Relaxed point defects in Hf4Co2Cd5 (P2/m)

Each is one defect in a periodic cell, named by the atoms that it adds and removes. Nearby atoms may have rearranged, and its site needn't be the most stable one. Unless it was free, the lattice is the bulk crystal's, which may come from another functional.

One Hf vacancy (Cd30Co12Hf23, net moment 0.5 μB), relaxed in r2SCAN:
65
Lattice="-6.7613 0 -8.9951 7.4221 9.6577 0.0373 -13.5226 -19.3154 -17.9903" pbc="T T T"
Cd -12.799 -11.277 -23.972
Co -17.359 -17.747 -23.669
Hf -15.413 -16.106 -23.014
Hf -15.386 -12.869 -23.025
Hf -11.008 -9.656 -21.895
Co -9.043 -8.031 -21.197
Co -9.052 -4.797 -21.226
Cd -13.633 -14.48 -20.981
Cd -13.623 -11.271 -20.956
Hf -8.458 -9.631 -19.416
Hf -8.501 -6.414 -19.398
Cd -11.017 -14.492 -19.246
Cd -10.997 -11.277 -19.235
Cd -11.035 -8.035 -19.229
Cd -6.125 -7.822 -17.974
Cd -6.113 -4.723 -17.951
Cd -6.126 -1.605 -17.926
Cd -8.468 -11.26 -16.725
Cd -8.586 -8.084 -16.675
Cd -8.636 -4.809 -16.694
Hf -11.157 -16.088 -16.516
Hf -11.13 -12.866 -16.542
Hf -11.126 -9.676 -16.543
Hf -11.148 -6.44 -16.516
Cd -6.025 -8.022 -14.963
Cd -6.015 -4.826 -14.973
Cd -6.015 -1.604 -14.966
Co -10.599 -14.471 -14.72
Co -10.598 -11.273 -14.717
Co -10.6 -8.071 -14.713
Hf -8.621 -9.666 -14.013
Hf -8.639 -6.435 -14.018
Hf -8.64 -3.201 -14.015
Hf -4.243 -6.444 -12.951
Hf -4.259 -3.213 -12.932
Hf -4.249 -0.007 -12.937
Co -2.276 -1.623 -12.239
Co -2.271 1.608 -12.242
Co -2.287 4.836 -12.229
Cd -6.863 -8.043 -11.972
Cd -6.862 -4.839 -11.989
Cd -6.846 -1.608 -11.965
Hf -1.732 -0.017 -10.452
Hf -1.752 -3.193 -10.398
Hf -1.717 3.202 -10.417
Hf -1.668 6.409 -10.404
Cd -4.282 1.631 -10.268
Cd -4.286 -4.792 -10.246
Cd -4.414 -1.645 -10.238
Cd 0.65 4.639 -8.954
Cd 0.627 1.516 -8.922
Cd -4.629 -0.009 -7.752
Cd -1.935 -1.578 -7.7
Cd -1.924 1.58 -7.704
Cd -1.848 4.838 -7.701
Hf -4.455 -3.226 -7.52
Cd 0.743 1.613 -5.962
Cd 0.738 4.825 -5.975
Co -3.844 -4.802 -5.724
Co -3.86 -1.561 -5.686
Hf -1.866 0 -4.963
Hf 2.512 3.226 -3.961
Hf 2.51 6.458 -3.963
Co 4.519 8.027 -3.207
Cd -0.092 1.616 -2.982

One Co vacancy (Cd30Co11Hf24, net moment 1.2 μB), relaxed in r2SCAN:
65
Lattice="-6.7613 0 -8.9951 7.4221 9.6577 0.0373 -13.5226 -19.3154 -17.9903" pbc="T T T"
Hf -17.914 -16.111 -25.371
Cd -12.781 -11.271 -23.949
Hf -15.423 -16.077 -23.026
Hf -15.367 -12.865 -22.992
Hf -10.979 -9.675 -21.974
Co -9.099 -8.048 -21.379
Co -9.019 -4.818 -21.236
Cd -13.604 -14.51 -20.978
Cd -13.592 -11.265 -20.978
Hf -8.471 -9.639 -19.47
Hf -8.471 -6.457 -19.47
Hf -8.448 -3.222 -19.427
Cd -11 -11.248 -19.251
Cd -11.02 -8.048 -19.269
Cd -10.967 -14.537 -19.189
Cd -13.498 -17.706 -17.994
Cd -13.511 -14.545 -17.992
Cd -6.107 -1.638 -17.95
Cd -8.623 -11.256 -16.719
Cd -8.621 -8.048 -16.722
Cd -8.623 -4.84 -16.719
Hf -11.184 -12.871 -16.559
Hf -11.179 -9.66 -16.54
Cd -6.04 -8.048 -14.966
Cd -6.019 -4.825 -14.954
Cd -6.022 -1.602 -14.964
Co -10.605 -14.413 -14.703
Co -10.604 -11.288 -14.714
Co -10.616 -8.048 -14.715
Hf -8.628 -9.653 -14.022
Hf -8.628 -6.443 -14.022
Hf -8.606 -3.231 -13.997
Hf -4.217 -6.421 -12.979
Hf -4.244 -3.19 -12.895
Hf -4.239 0.008 -12.926
Co -2.253 -1.596 -12.232
Co -2.257 1.61 -12.242
Co -2.253 4.815 -12.232
Cd -6.822 -8.048 -12.02
Cd -6.831 -4.831 -11.983
Cd -6.842 -1.586 -11.983
Hf -1.647 0.003 -10.441
Hf -1.647 3.216 -10.441
Hf -1.687 6.441 -10.432
Cd -4.239 -4.848 -10.256
Cd -4.206 -1.56 -10.194
Cd -4.183 1.61 -10.16
Cd -6.755 -8.048 -8.999
Cd -6.749 -1.551 -8.997
Cd 0.654 4.857 -8.954
Cd -1.879 -1.601 -7.715
Cd -1.852 1.61 -7.708
Cd -1.879 4.82 -7.715
Hf -4.423 -3.225 -7.564
Hf -4.418 -6.436 -7.545
Hf -4.392 0.015 -7.38
Cd 0.724 1.61 -5.964
Cd 0.739 4.822 -5.969
Co -3.842 -4.808 -5.719
Co -3.844 -1.683 -5.708
Hf -1.9 -0.019 -5.035
Hf 2.523 3.211 -3.93
Hf 2.517 6.41 -3.899
Co 4.503 8.038 -3.246
Cd -0.084 1.61 -2.998

One Cd vacancy (Cd29Co12Hf24), relaxed in r2SCAN:
65
Lattice="-6.7613 0 -8.9951 7.4221 9.6577 0.0373 -13.5226 -19.3154 -17.9903" pbc="T T T"
Cd -12.777 -11.276 -23.958
Co -17.391 -17.706 -23.718
Hf -15.386 -16.098 -23
Hf -15.393 -12.872 -23.003
Hf -10.998 -9.656 -21.938
Co -8.993 -8.048 -21.221
Co -9.031 -4.837 -21.225
Cd -13.608 -14.478 -20.981
Cd -13.615 -11.269 -20.974
Hf -8.417 -9.682 -19.426
Hf -8.417 -6.414 -19.426
Cd -10.976 -8.048 -19.251
Cd -11.036 -14.509 -19.248
Cd -11.004 -11.267 -19.247
Cd -13.523 -14.291 -17.99
Cd -13.523 -11.167 -17.99
Cd -8.587 -11.245 -16.695
Cd -8.448 -8.048 -16.739
Cd -8.587 -4.851 -16.695
Hf -11.206 -16.071 -16.517
Hf -11.138 -12.861 -16.517
Hf -11.106 -9.638 -16.54
Hf -11.106 -6.458 -16.54
Cd -6.027 -8.048 -14.96
Cd -6.015 -4.82 -14.963
Cd -6.008 -1.611 -14.97
Co -10.593 -14.494 -14.718
Co -10.59 -11.243 -14.716
Co -10.586 -8.048 -14.72
Hf -8.618 -9.649 -14.017
Hf -8.618 -6.447 -14.017
Hf -8.631 -3.224 -14.007
Hf -4.237 -6.44 -12.943
Hf -4.23 -3.215 -12.941
Hf -4.244 0.009 -12.931
Co -2.271 -1.585 -12.232
Co -2.276 1.61 -12.229
Co -2.271 4.804 -12.232
Cd -6.857 -8.048 -11.966
Cd -6.854 -4.827 -11.978
Cd -6.847 -1.618 -11.985
Hf -1.724 -3.204 -10.431
Hf -1.756 0.019 -10.408
Hf -1.756 3.2 -10.408
Cd -4.243 -4.829 -10.252
Cd -4.275 -1.588 -10.253
Cd -4.413 1.61 -10.209
Cd -6.761 -8.048 -8.995
Cd -6.761 -4.929 -8.995
Cd -6.761 -1.805 -8.995
Cd -1.858 -1.609 -7.701
Cd -1.886 1.61 -7.698
Cd -1.858 4.828 -7.701
Hf -4.377 -3.235 -7.522
Hf -4.445 -0.025 -7.522
Cd 0.757 1.61 -5.987
Cd 0.754 4.831 -5.975
Co -3.829 -4.853 -5.721
Co -3.831 -1.602 -5.723
Hf -1.863 0.002 -5.01
Hf 2.517 3.21 -3.936
Hf 2.531 6.434 -3.946
Co 4.492 8.056 -3.235
Cd -0.073 1.61 -2.993
Hf 5.038 6.423 -1.436

One interstitial O atom (Cd25Co10Hf20O, net moment 0.1 μB), relaxed in r2SCAN with the lattice free:
56
Lattice="7.4081 6.4816 0.0297 0.6735 6.4766 -8.9992 -7.409 9.7235 -0.0199" pbc="T T T"
Cd 0.675 8.04 -8.977
Cd 0.684 11.337 -8.978
Cd 0.693 14.633 -8.978
O -3.021 16.199 -8.988
Cd 0.689 17.793 -8.978
Cd 0.678 21.086 -8.968
Cd -1.855 11.272 -7.729
Cd 5.55 11.404 -7.704
Cd 5.562 14.583 -7.69
Cd -1.766 18.088 -7.652
Cd -1.755 14.31 -7.646
Hf -4.406 16.206 -7.564
Hf 2.979 9.753 -7.475
Hf -4.418 12.922 -7.494
Hf 2.998 12.972 -7.493
Hf 3.015 16.188 -7.494
Cd 0.749 4.836 -5.974
Cd 0.749 8.123 -5.967
Cd 0.743 11.35 -5.973
Cd 0.757 14.588 -5.962
Cd 0.759 17.809 -5.959
Co 3.613 8.091 -5.715
Co -3.805 11.31 -5.701
Co 3.595 11.351 -5.681
Co -3.791 14.603 -5.737
Co 3.602 14.586 -5.677
Hf -1.843 9.713 -4.989
Hf 5.57 9.726 -4.951
Hf -1.847 12.944 -4.967
Hf 5.568 12.97 -4.968
Hf -1.84 16.207 -4.992
Hf 2.538 6.484 -3.967
Hf -4.875 9.713 -3.984
Hf 2.535 9.709 -3.958
Hf -4.868 12.976 -4.009
Hf 2.532 12.953 -3.975
Co -2.91 14.61 -3.275
Co -2.919 8.106 -3.241
Co 4.5 8.093 -3.249
Co -2.924 11.318 -3.239
Co 4.507 11.328 -3.245
Cd -0.048 4.847 -2.983
Cd -0.055 8.074 -2.989
Cd -0.054 11.361 -2.982
Cd -0.065 14.593 -2.987
Cd -0.064 17.814 -2.984
Hf -2.285 6.444 -1.481
Hf -2.297 12.998 -1.482
Hf 5.088 6.491 -1.432
Hf -2.309 9.714 -1.412
Hf 5.104 9.706 -1.433
Cd -4.949 7.833 -1.324
Cd -4.959 11.611 -1.33
Cd 2.549 4.925 -1.227
Cd 2.54 8.095 -1.236
Cd 2.553 11.274 -1.222

One interstitial F atom (Cd30Co12FHf24), relaxed in r2SCAN with the lattice free:
67
Lattice="6.7653 0 8.9633 -7.4237 9.763 -0.0394 -16.1642 19.526 17.769" pbc="T T T"
F -7.121 9.761 1.036
Hf -5.011 6.458 1.487
Cd 0.061 1.789 3.051
Co -4.55 8.192 3.215
Hf -2.556 6.503 3.933
Hf -9.948 12.992 3.892
Hf -5.59 9.761 4.952
Co -3.59 8.194 5.65
Co -11.001 14.58 5.615
Cd -0.748 4.877 5.939
Cd -8.178 11.385 5.938
Hf -3.068 6.493 7.402
Hf -10.431 12.999 7.43
Hf -2.957 9.761 7.469
Cd -5.549 8.143 7.64
Cd -5.549 11.378 7.64
Cd 1.866 4.896 7.687
Cd -0.651 7.543 8.833
Cd -8.08 11.3 8.904
Cd -8.072 14.368 8.891
Cd -10.592 14.671 10.126
Cd -3.127 8.16 10.172
Cd -3.127 11.361 10.172
Hf -5.657 9.761 10.349
Hf -5.705 12.979 10.347
Hf -13.128 16.305 10.308
Cd -7.997 11.385 11.871
Cd -7.99 14.603 11.873
Cd -0.597 7.97 11.975
Co -12.593 17.91 12.125
Co 2.262 4.808 12.207
Co -5.169 11.375 12.164
Hf -10.607 16.292 12.816
Hf -18.062 22.782 12.778
Hf -3.193 9.761 12.852
Hf 1.239 6.495 13.937
Hf -6.225 12.997 13.887
Hf -13.638 19.524 13.878
Co -19.083 24.467 14.499
Co -4.243 11.386 14.595
Co -11.667 17.899 14.556
Cd -8.83 14.644 14.823
Cd -16.259 21.136 14.773
Cd -8.836 17.9 14.862
Hf -11.09 16.286 16.354
Hf -11.144 19.524 16.361
Cd -13.651 17.902 16.533
Cd -13.651 21.146 16.533
Cd -6.216 14.626 16.572
Cd -16.156 21.742 17.678
Cd -8.731 14.917 17.815
Cd -8.738 17.985 17.828
Cd -18.674 24.377 19.011
Cd -11.279 17.887 19.067
Cd -11.279 21.161 19.067
Hf -13.875 19.524 19.175
Hf -13.751 22.826 19.295
Cd -8.656 17.9 20.794
Cd -16.072 24.445 20.758
Co -13.291 21.092 21.023
Co -5.82 14.714 21.092
Hf -11.274 19.524 21.723
Hf -6.883 16.288 22.81
Hf -14.267 22.79 22.782
Co -12.33 21.09 23.458
Cd -16.917 27.674 23.697
Hf -11.808 22.792 25.211

One interstitial N atom (Cd30Co12Hf24N), relaxed in r2SCAN with the lattice free:
67
Lattice="6.7347 0 9.0107 -7.4034 9.7135 -0.0293 -16.1443 19.4271 17.904" pbc="T T T"
Cd 0.067 1.633 2.992
Co -4.511 7.971 3.214
Hf -2.492 6.464 3.89
Hf -9.929 12.967 3.956
Hf -5.565 9.711 4.931
Co -3.591 7.831 5.671
N -3.599 9.711 5.653
Co -10.977 14.687 5.664
Cd -0.751 4.882 5.984
Cd -8.137 11.341 5.958
Hf -10.417 12.968 7.417
Hf -2.996 6.465 7.611
Hf -3.037 9.711 7.608
Cd 1.849 4.852 7.708
Cd -5.589 8.066 7.679
Cd -5.589 11.357 7.679
Cd -8.066 14.472 8.945
Cd -0.649 8.113 8.964
Cd -8.087 11.312 8.978
Cd -10.59 14.571 10.206
Cd -3.14 8.081 10.301
Cd -3.14 11.342 10.301
Hf 1.644 6.438 10.417
Hf -5.686 9.711 10.391
Hf -5.7 12.931 10.446
Hf -13.103 16.205 10.417
Cd -7.988 11.32 11.944
Cd -7.988 14.538 11.932
Cd -0.602 8.077 11.973
Co -5.162 11.295 12.244
Co -12.565 17.841 12.215
Co 2.245 4.867 12.253
Hf -17.968 22.672 12.813
Hf -10.598 16.17 12.938
Hf -3.158 9.711 12.968
Hf -13.624 19.425 13.949
Hf 1.134 6.442 13.975
Hf -6.184 12.946 13.983
Co -11.635 17.838 14.643
Co -19.049 24.163 14.616
Co -4.232 11.299 14.672
Cd -8.823 14.541 14.936
Cd -8.806 17.795 14.939
Cd -16.204 21.073 14.918
Hf -11.085 16.168 16.399
Hf -11.051 19.425 16.449
Hf -18.471 22.672 16.534
Cd -6.223 14.57 16.66
Cd -13.596 17.823 16.662
Cd -13.596 21.027 16.662
Cd -8.735 14.664 17.926
Cd -16.125 21.023 17.887
Cd -8.756 17.824 17.959
Cd -11.307 17.795 19.128
Cd -11.307 21.055 19.128
Cd -18.662 24.279 19.158
Hf -13.832 22.698 19.339
Hf -13.821 19.425 19.445
Cd -8.657 17.816 20.925
Cd -16.06 24.312 20.884
Co -13.252 21.166 21.147
Co -5.827 14.556 21.205
Hf -11.314 19.425 21.778
Hf -14.342 22.694 22.897
Hf -6.852 16.191 22.965
Co -12.332 21.305 23.604
Cd -16.873 27.491 23.899

One interstitial C atom (CCd30Co12Hf24), relaxed in r2SCAN with the lattice free:
67
Lattice="6.7341 0 9.0299 -7.4005 9.7017 -0.0312 -16.1339 19.4035 17.9349" pbc="T T T"
Cd 0.089 1.627 2.999
Co -4.485 7.955 3.217
Hf -2.471 6.454 3.888
Hf -9.898 12.954 3.971
Hf -5.53 9.695 4.901
Co -3.546 7.847 5.679
C -3.441 9.695 5.695
Co -10.948 14.664 5.671
Cd -0.732 4.882 5.998
Cd -8.102 11.32 5.969
Hf -10.387 12.957 7.43
Hf -2.996 6.464 7.624
Cd 1.861 4.843 7.718
Cd -5.581 8.069 7.672
Hf -3.04 9.695 7.743
Cd -5.581 11.322 7.672
Cd -0.629 8.089 8.975
Cd -8.066 11.288 9.009
Cd -8.047 14.459 8.961
Cd -10.564 14.553 10.225
Hf 1.659 6.417 10.437
Cd -3.105 8.045 10.355
Hf -5.65 9.695 10.422
Cd -3.105 11.345 10.355
Hf -13.078 16.187 10.424
Hf -5.678 12.905 10.455
Cd -0.577 8.062 11.998
Cd -7.954 11.3 11.97
Cd -7.961 14.515 11.955
Co -12.53 17.799 12.244
Co 2.263 4.85 12.28
Co -5.13 11.294 12.275
Hf -17.939 22.638 12.824
Hf -3.136 9.695 12.999
Hf -10.564 16.138 12.97
Hf 1.167 6.433 14.01
Hf -6.164 12.926 14.009
Hf -13.585 19.397 13.975
Co -19.015 24.13 14.639
Co -4.199 11.295 14.705
Co -11.599 17.797 14.674
Cd -16.19 21.032 14.937
Cd -8.799 14.508 14.965
Cd -8.768 17.772 14.968
Hf -11.053 16.135 16.429
Hf -11.028 19.397 16.474
Hf -18.464 22.628 16.56
Cd -6.206 14.548 16.686
Cd -13.566 17.792 16.69
Cd -13.566 21.002 16.69
Cd -16.097 21.003 17.911
Cd -8.713 14.633 17.96
Cd -8.732 17.804 18.008
Cd -11.301 17.748 19.124
Cd -11.301 21.046 19.124
Cd -18.631 24.241 19.192
Hf -13.808 22.675 19.374
Hf -13.8 19.397 19.471
Cd -16.028 24.279 20.923
Cd -8.62 17.792 20.969
Co -5.804 14.541 21.247
Co -13.218 21.137 21.183
Hf -11.283 19.397 21.703
Hf -14.301 22.659 22.947
Hf -6.83 16.166 23.007
Co -12.279 21.245 23.646
Cd -16.857 27.464 23.936

One interstitial Al atom (AlCd30Co12Hf24), relaxed in r2SCAN with the lattice free:
67
Lattice="6.8373 -0.0101 8.9714 -7.459 -9.7534 -0.0613 16.1798 19.513 -17.6892" pbc="T T T"
Hf 11.169 12.996 -16.165
Cd 16.358 17.877 -14.683
Co 11.691 11.304 -14.456
Hf 6.219 6.549 -13.854
Hf 13.645 13.024 -13.824
Hf 10.68 9.765 -12.682
Co 5.167 4.941 -12.125
Co 12.661 11.391 -12.066
Cd 7.961 8.392 -11.975
Cd 15.427 14.475 -11.88
Hf 5.796 6.547 -10.322
Hf 13.165 13.035 -10.279
Hf 13.26 9.81 -10.218
Cd 8.825 6.609 -10.101
Cd 10.678 11.373 -10.065
Al 10.911 8.289 -10.008
Cd 15.63 11.209 -8.765
Cd 8.078 8.801 -8.675
Cd 15.559 14.098 -8.65
Cd 5.598 4.973 -7.607
Cd 13.02 8.121 -7.579
Cd 13.076 11.464 -7.561
Hf 10.423 6.563 -7.417
Hf 10.578 9.818 -7.368
Cd 8.238 4.92 -5.822
Cd 8.238 8.164 -5.814
Cd 15.696 11.37 -5.775
Co 3.599 1.698 -5.635
Co 11.067 8.118 -5.586
Co 18.513 14.756 -5.516
Hf -1.844 -3.213 -4.966
Hf 5.615 3.304 -4.948
Hf 13.025 9.807 -4.93
Hf 2.587 0.052 -3.907
Hf 10.015 6.545 -3.825
Hf 17.516 13.02 -3.796
Co -2.871 -4.871 -3.252
Co 4.565 1.696 -3.229
Co 12.002 8.142 -3.154
Cd -0.049 -1.572 -2.965
Cd 7.412 1.658 -2.926
Cd 7.423 4.897 -2.916
Hf -2.278 -3.225 -1.475
Hf 5.092 0.051 -1.444
Hf 5.204 3.264 -1.409
Cd 2.583 -1.593 -1.221
Cd 2.6 1.672 -1.207
Cd 10.035 4.914 -1.16
Cd 0.036 -4.818 0.058
Cd 0.039 -1.628 0.05
Cd 7.533 1.895 0.07
Cd -2.555 -4.816 1.212
Cd 4.962 -1.649 1.304
Cd 4.968 1.619 1.284
Hf 2.446 -3.219 1.489
Hf 2.417 -0.024 1.49
Hf 9.897 3.323 1.562
Cd 0.167 -4.802 3.009
Cd 7.604 1.664 3.044
Co 3.024 -1.624 3.324
Co 10.465 4.955 3.367
Hf 4.989 0.009 3.981
Hf 1.98 -3.216 5.149
Hf 9.421 3.286 5.056
Co 3.907 -1.583 5.783
Cd -0.679 -8.084 5.928
Cd 2.112 -5.039 7.787

One interstitial Ni atom (Cd30Co12Hf24Ni), relaxed in r2SCAN with the lattice free:
67
Lattice="6.7184 0 8.9538 -7.4031 9.7515 -0.0157 -16.1756 19.5031 17.8449" pbc="T T T"
Cd 0.067 1.595 2.968
Co -4.522 8.138 3.248
Hf -2.533 6.517 3.911
Hf -9.977 12.999 3.874
Hf -5.594 9.749 5.133
Co -10.987 14.668 5.621
Co -3.6 8.093 5.67
Cd -8.179 11.527 5.824
Cd -0.752 4.878 5.918
Hf -3.059 9.749 7.434
Hf -10.448 13.016 7.384
Hf -2.975 6.49 7.456
Ni -7.338 9.749 7.51
Cd 1.854 4.883 7.683
Cd -5.493 7.968 7.718
Cd -5.493 11.531 7.718
Cd -0.678 4.943 8.919
Cd -0.684 8.143 8.914
Cd -8.12 11.72 8.985
Cd -3.264 8.157 10.145
Cd -3.264 11.342 10.145
Cd -10.627 14.61 10.138
Hf -5.899 9.749 10.263
Hf 1.619 6.528 10.396
Hf -5.73 13.026 10.444
Cd -0.618 8.152 11.906
Cd -8.036 11.372 11.924
Cd -8.035 14.62 11.894
Co -12.618 17.967 12.136
Co 2.193 4.934 12.187
Co -5.215 11.283 12.151
Hf -10.662 16.251 12.812
Hf -18.024 22.733 12.818
Hf -3.214 9.749 12.857
Hf 1.155 6.493 13.912
Hf -6.215 12.988 13.906
Hf -13.661 19.501 13.893
Co -19.074 24.334 14.544
Co -4.258 11.314 14.593
Co -11.661 17.937 14.578
Cd -8.84 14.621 14.84
Cd -8.864 17.723 14.762
Cd -16.248 21.119 14.84
Hf -11.133 16.234 16.322
Hf -10.818 19.501 16.37
Hf -18.466 22.76 16.363
Cd -6.233 14.616 16.605
Cd -13.582 17.913 16.602
Cd -13.582 21.089 16.602
Cd -16.175 21.107 17.82
Cd -16.169 24.307 17.826
Cd -8.805 17.531 17.923
Cd -11.335 17.92 19.078
Cd -11.335 21.082 19.078
Cd -18.714 24.392 19.061
Hf -13.85 19.501 19.328
Hf -13.871 22.723 19.302
Hf -6.415 16.225 19.383
Cd -16.122 24.382 20.817
Cd -8.721 17.879 20.862
Co -5.895 14.565 21.109
Co -13.295 21.113 21.109
Hf -11.344 19.501 21.789
Hf -6.899 16.262 22.844
Hf -14.335 22.758 22.819
Co -12.372 21.157 23.53
Cd -16.933 27.634 23.779

One interstitial Cl atom (Cd30ClCo12Hf24), relaxed in r2SCAN with the lattice free:
67
Lattice="6.7587 0.0004 8.9492 -7.4561 9.7784 -0.0091 -16.3067 19.5578 17.8613" pbc="T T T"
Cd 0.151 1.791 3.098
Co -4.514 8.031 3.241
Hf -2.509 6.483 3.942
Hf -10.016 13.009 3.905
Hf -5.503 9.749 4.994
Co -3.509 8.113 5.696
Co -11.01 14.661 5.669
Cd -0.714 4.805 5.915
Cd -8.208 11.363 5.919
Hf -2.97 9.827 7.432
Hf -2.895 6.457 7.477
Cd 1.849 4.897 7.67
Cd -5.474 8.145 7.703
Cd -5.543 11.373 7.697
Cl -0.615 7.252 8.712
Cd -8.123 11.173 8.889
Cd -8.156 14.145 8.921
Cd -3.432 7.992 10.114
Cd -1.257 9.638 10.119
Cd -3.331 11.543 10.097
Cd -10.673 14.674 10.173
Hf 1.559 6.479 10.355
Hf -5.839 9.763 10.412
Hf -5.796 13.044 10.42
Cd -8.071 11.424 11.915
Cd -8.068 14.645 11.93
Co 2.242 4.926 12.199
Cd -0.557 7.942 12.164
Co -5.222 11.384 12.169
Co -12.719 17.887 12.158
Hf -3.237 9.743 12.766
Hf -10.706 16.283 12.825
Hf -18.136 22.825 12.858
Hf -6.239 13.015 13.939
Hf -13.736 19.534 13.882
Hf 1.242 6.476 14.006
Co -4.284 11.312 14.579
Co -11.73 17.936 14.55
Co -19.177 24.493 14.582
Cd -16.346 21.153 14.805
Cd -8.878 14.663 14.877
Cd -8.914 17.951 14.906
Hf -18.665 22.85 16.326
Hf -3.756 12.977 16.359
Hf -11.245 16.32 16.391
Hf -11.197 19.52 16.403
Cd -6.245 14.663 16.631
Cd -13.73 17.984 16.571
Cd -13.725 21.084 16.601
Cd -16.231 21.704 17.678
Cd -8.815 17.87 17.822
Cd -8.86 14.825 17.853
Cd -11.413 17.879 19.1
Cd -11.353 21.199 19.109
Cd -18.883 24.459 19.086
Hf -6.516 16.244 19.335
Hf -13.892 22.831 19.3
Hf -13.877 19.593 19.417
Cd -8.775 17.905 20.795
Cd -16.22 24.408 20.835
Co -5.914 14.638 21.132
Co -13.346 21.263 21.124
Hf -11.414 19.536 21.743
Hf -6.971 16.286 22.863
Hf -14.384 22.824 22.916
Co -12.43 21.161 23.538
Cd -17.009 27.74 23.658

One interstitial P atom (Cd30Co12Hf24P), relaxed in r2SCAN with the lattice free:
67
Lattice="6.8933 0.0231 8.9626 -7.4839 -9.7605 -0.1256 16.147 19.4756 -17.472" pbc="T T T"
Cd 16.288 17.859 -14.457
Co 11.616 11.291 -14.292
Hf 6.1 6.436 -13.748
Hf 13.603 12.957 -13.547
Hf 10.589 9.677 -12.495
Co 5.086 4.907 -11.968
Co 12.598 11.241 -11.898
Cd 7.86 7.829 -11.772
Cd 15.423 14.574 -11.564
Hf 13.223 9.694 -10.117
Hf 13.156 12.958 -10.143
Cd 10.767 7.923 -9.844
Cd 8.588 9.537 -9.776
Cd 10.697 11.413 -9.833
Cd 18.115 14.633 -9.782
Cd 15.506 11.413 -8.576
Cd 15.553 14.512 -8.625
Cd 7.647 7.553 -8.128
Cd 5.553 4.637 -7.509
Cd 12.899 8.121 -7.44
Cd 12.949 11.295 -7.41
Hf 2.994 3.226 -7.265
Hf 10.39 6.465 -7.156
Hf 10.349 9.729 -7.18
Hf 17.881 12.969 -7.096
Cd 8.165 4.81 -5.724
Cd 15.686 11.296 -5.596
Co 3.564 1.538 -5.509
Cd 8.275 8.163 -5.52
Co 11.058 8.134 -5.411
Co 18.484 14.577 -5.299
Hf -1.921 -3.246 -5.16
Hf 5.524 3.208 -4.797
Hf 13.042 9.694 -4.703
Hf 2.526 -0.026 -3.775
Hf 10.012 6.454 -3.687
Hf 17.505 12.959 -3.582
Co -2.942 -4.785 -3.297
Co 4.514 1.453 -3.078
Cd -0.163 -1.66 -2.966
Cd 7.319 1.718 -2.882
Co 11.961 8.092 -2.943
Cd 7.353 4.847 -2.848
Hf -2.327 -3.27 -1.478
Hf 5.036 3.236 -1.427
Cd 2.351 -1.662 -1.243
Cd 2.505 1.619 -1.152
Hf 4.993 -0.097 -1.135
Hf 12.41 6.474 -1.066
Cd 9.962 4.795 -1.047
Cd -0.043 -4.732 0.053
Cd -0.079 -1.647 0.109
Cd 7.414 2.162 0.31
Cd -2.622 -4.897 1.188
P 4.481 -1.637 1.332
Cd 4.871 1.776 1.333
Hf 2.398 -3.271 1.446
Hf 2.375 0.003 1.444
Cd 0.116 -4.883 3.015
Cd 7.606 1.621 3.183
Co 2.982 -1.606 3.25
Co 10.45 4.912 3.417
Hf 4.959 -0.024 3.851
Hf 1.948 -3.253 5
Hf 9.464 3.257 5.169
Co 3.94 -1.637 5.652
Cd -0.716 -8.124 5.887

One interstitial B atom (BCd30Co12Hf24, net moment 1.9 μB), relaxed in r2SCAN with the lattice free:
67
Lattice="6.838 0 9.1172 -7.439 9.6095 -0.0896 -16.0799 19.2189 17.8758" pbc="T T T"
Cd 0.116 1.667 2.977
Co -4.493 8.008 3.178
Hf -2.513 6.409 3.911
Hf -9.923 12.843 3.89
Hf -5.562 9.654 4.853
Co -3.562 8.008 5.629
Co -11.029 14.451 5.595
Cd -8.136 11.276 5.939
Cd -0.723 4.85 6.014
Cd -5.81 8.008 7.337
Hf -10.427 12.86 7.478
Hf -3.057 6.474 7.631
Hf -3.057 9.542 7.631
Cd -5.578 11.234 7.613
Cd 1.916 4.788 7.763
Cd -0.542 8.008 8.936
Cd -8.03 11.17 8.949
Cd -0.592 4.846 8.994
B -4.311 8.008 8.972
Cd -10.482 14.391 10.241
Hf -13.003 16.083 10.222
Hf -5.564 9.542 10.312
Cd -3.043 11.234 10.33
Hf -5.633 12.766 10.375
Hf 1.777 6.369 10.499
Cd -2.811 8.008 10.606
Cd -7.898 11.166 11.929
Cd -7.924 14.349 11.915
Cd -0.436 8.008 12.051
Co -12.498 17.617 12.225
Co 2.362 4.738 12.308
Co -5.031 11.175 12.258
Hf -17.963 22.392 12.828
Hf -10.498 15.971 13
Hf -3.059 9.654 13.09
Hf -13.547 19.217 13.942
Hf 1.276 6.362 13.97
Hf -6.137 12.782 13.964
Co -19.024 23.957 14.573
Co -11.567 17.617 14.676
Co -4.146 11.278 14.752
Cd -8.786 17.617 14.92
Cd -16.202 20.775 14.863
Cd -8.737 14.349 14.966
Hf -11 15.978 16.472
Hf -11 19.257 16.472
Cd -6.179 14.391 16.64
Cd -13.504 17.617 16.646
Cd -13.563 20.838 16.611
Cd -16.071 20.78 17.843
Cd -8.631 14.455 17.976
Cd -8.68 17.617 18.035
Cd -18.577 24.007 19.118
Cd -11.197 17.617 19.173
Cd -11.138 20.838 19.208
Hf -13.702 19.257 19.347
Hf -13.673 22.469 19.313
Cd -15.938 24.069 20.867
Cd -8.493 17.617 20.973
Co -13.117 20.887 21.157
Co -5.632 14.451 21.286
Hf -11.154 19.217 21.877
Hf -14.177 22.452 22.902
Hf -6.709 16.018 23.06
Co -12.231 20.784 23.651
Cd -16.81 27.227 23.873
Hf -11.629 22.375 25.533
